Relaxed structures: Fm-3m BaF2(111) on P-3m1 CaI2(0001)

1 cell of BaF2(111) on 1 of CaI2(0001), with [01-1] along [11-20]; the film is strained by +2.8% and +2.8% in the plane and −2.2% along its normal. The learned potential PET-MAD placed the film on the substrate, for up to three pairs of terminations. DFT then relaxed up to 6 Å on each side of the interface, with the rest of the substrate held and the rest of the film rigid, and the same atoms of each slab alone.

The interface (6 Ba, 3 Ca, 12 F and 6 I atoms), relaxed in r2SCAN+rVV10:
27
Lattice="4.4726 0 0 -2.2363 3.8734 0 0 0 53.76" pbc="T T F"
I 2.234 1.289 7.362
Ca 2.233 3.868 9.128
I -0.001 2.583 10.905
I 2.236 1.291 14.369
Ca 0 0 16.149
I 0 2.582 17.928
I 2.254 1.281 21.406
Ca -2.219 3.863 23.183
I 0.018 2.572 24.948
F -2.218 3.871 27.518
Ba 2.253 1.288 28.246
F 0.019 2.579 29.092
F 2.257 1.289 30.854
Ba 0.019 2.579 31.711
F -2.214 3.871 32.55
F 0.022 2.58 34.354
Ba -2.215 3.872 35.189
F 2.258 1.289 36.024
F -2.215 3.871 37.827
Ba 2.258 1.289 38.662
F 0.022 2.58 39.498
F 2.258 1.289 41.301
Ba 0.019 2.575 42.151
F 0.02 0 43.005
F 0.025 2.578 44.771
Ba -2.212 3.866 45.616
F 2.26 1.29 46.356

The strained slab of Fm-3m BaF2(111) alone (6 Ba and 12 F atoms), relaxed in r2SCAN+rVV10:
18
Lattice="4.4726 0 0 -2.2363 3.8734 0 0 0 32" pbc="T T F"
F -2.205 3.87 6.573
Ba 2.263 1.284 7.31
F 0.028 2.576 8.155
F 2.265 1.291 9.917
Ba 0.026 2.578 10.773
F -2.21 3.872 11.621
F 0.026 2.581 13.424
Ba -2.21 3.873 14.26
F 2.262 1.29 15.095
F -2.211 3.872 16.898
Ba 2.262 1.29 17.733
F 0.026 2.581 18.568
F 2.262 1.29 20.372
Ba 0.023 2.576 21.221
F 0.024 0.001 22.076
F 0.029 2.579 23.841
Ba -2.207 3.867 24.687
F 2.264 1.291 25.427
